Relaxed structures from a DFT study of the recoil ejection of SiH from the surface of Si(111), with one H on each top Si atom, then modified (added H: 1.7 per nm²)

They can include metastable forms, forms that only their symmetry keeps from distorting, and reference structures, such as a clean host or a free molecule. Many lattices were held, and may come from another functional. Learned potentials proposed many of the starting structures, and made any amorphous part.

A slab (20 H and 54 Si atoms), relaxed in r2SCAN with the first 27 atoms held:
74
Lattice="11.531 0 0 -5.7655 9.9861 0 0 0 24.7" pbc="T T F"
H 1.922 1.11 2
H 5.765 1.11 2
H 9.609 1.11 2
H 0 4.438 2
H 3.844 4.438 2
H 7.687 4.438 2
H -1.922 7.767 2
H 1.922 7.767 2
H 5.766 7.767 2
Si 1.922 1.11 3.496
Si 5.765 1.11 3.496
Si 9.609 1.11 3.496
Si 0 4.438 3.496
Si 3.844 4.438 3.496
Si 7.687 4.438 3.496
Si -1.922 7.767 3.496
Si 1.922 7.767 3.496
Si 5.766 7.767 3.496
Si 0 0 4.28
Si 3.844 0 4.28
Si 7.687 0 4.28
Si -1.922 3.329 4.28
Si 1.922 3.329 4.28
Si 5.766 3.329 4.28
Si -3.844 6.657 4.28
Si 0 6.657 4.28
Si 3.844 6.657 4.28
Si 0.002 0.003 6.637
Si 3.843 0.002 6.63
Si 7.684 0.003 6.638
Si 1.922 3.33 6.63
Si 5.764 3.33 6.631
Si 9.609 3.314 6.618
Si 0.013 6.667 6.618
Si 3.843 6.656 6.638
Si 7.673 6.667 6.618
Si -1.923 5.549 7.32
Si 0 2.228 7.424
Si 3.843 2.22 7.422
Si 7.687 2.228 7.423
Si 1.915 5.545 7.423
Si 5.772 5.546 7.423
Si -3.838 8.874 7.423
Si -0.007 8.874 7.423
Si 3.843 8.878 7.418
H -1.923 5.55 8.816
Si -0.015 2.241 9.775
Si 3.843 2.221 9.775
Si 7.7 2.24 9.775
Si 1.897 5.552 9.775
Si 5.788 5.552 9.775
Si -3.835 8.857 9.775
Si -0.011 8.857 9.775
Si 3.843 8.879 9.768
Si 1.912 1.106 10.517
Si 5.774 1.106 10.517
Si 9.609 1.109 10.534
Si 3.843 4.451 10.517
Si 1.924 7.77 10.534
Si 5.763 7.77 10.534
Si 0.102 4.381 10.761
Si 7.584 4.382 10.76
Si -1.923 7.887 10.76
Si -1.923 5.55 11.219
H 1.903 1.101 12.01
H 5.783 1.101 12.01
H 9.608 1.111 12.027
H 3.843 4.461 12.01
H 1.922 7.77 12.028
H 5.763 7.77 12.027
H 0.618 4.083 12.133
H 7.067 4.083 12.132
H -1.922 8.484 12.132
H -1.923 5.55 12.715
